Relaxed surfaces of Zn11Se10Cl2 (P-4m2)

Miller indices refer to the conventional cell with roughly a = 4.0 Å, c = 33.0 Å. A slab's termination, or an adsorbate's site, needn't be the most stable one. Unless it was free, the lattice is the bulk crystal's, which may come from another functional.

A (001) slab (2 Cl, 10 Se and 11 Zn atoms), relaxed in r2SCAN+rVV10:
23
Lattice="3.9669 0 0 0 3.9669 0 0 0 44.6983" pbc="T T F"
Cl 0 1.983 6.955
Zn 1.983 1.983 8.189
Se 1.983 0 9.587
Zn 0 0 11.002
Se 0 1.983 12.422
Zn 1.983 1.983 13.84
Se 1.983 0 15.259
Zn 0 0 16.676
Se 0 1.983 18.095
Zn 1.983 1.983 19.513
Se 1.983 0 20.931
Zn 0 0 22.349
Se 0 1.983 23.767
Zn 1.983 1.983 25.186
Se 1.983 0 26.603
Zn 0 0 28.022
Se 0 1.983 29.44
Zn 1.983 1.983 30.858
Se 1.983 0 32.276
Zn 0 0 33.697
Se 0 1.983 35.111
Zn 1.983 1.983 36.51
Cl 1.983 0 37.743

A (001) slab (4 Cl, 20 Se and 22 Zn atoms), relaxed in r2SCAN+rVV10 with the first 24 atoms held:
46
Lattice="3.9669 0 0 0 3.9669 0 0 0 77.7355" pbc="T T F"
Zn 0 0 22.349
Se 0 1.983 23.768
Zn 1.983 1.983 25.187
Se 1.983 0 26.606
Zn 0 0 28.025
Se 0 1.983 29.444
Zn 1.983 1.983 30.863
Se 1.983 0 32.282
Zn 0 0 33.701
Se 0 1.983 35.115
Zn 1.983 1.983 36.509
Cl 1.983 0 37.728
Cl 0 1.983 40.007
Zn 1.983 1.983 41.226
Se 1.983 0 42.62
Zn 0 0 44.034
Se 0 1.983 45.454
Zn 1.983 1.983 46.873
Se 1.983 0 48.292
Zn 0 0 49.711
Se 0 1.983 51.13
Zn 1.983 1.983 52.548
Se 1.983 0 53.967
Zn 0 0 55.386
Cl 0 1.983 6.955
Zn 1.983 1.983 8.189
Se 1.983 0 9.587
Zn 0 0 11.002
Se 0 1.983 12.422
Zn 1.983 1.983 13.84
Se 1.983 0 15.259
Zn 0 0 16.676
Se 0 1.983 18.095
Zn 1.983 1.983 19.513
Se 1.983 0 20.931
Se 0 1.983 56.804
Zn 1.983 1.983 58.223
Se 1.983 0 59.641
Zn 0 0 61.059
Se 0 1.983 62.477
Zn 1.983 1.983 63.896
Se 1.983 0 65.313
Zn 0 0 66.734
Se 0 1.983 68.148
Zn 1.983 1.983 69.547
Cl 1.983 0 70.78
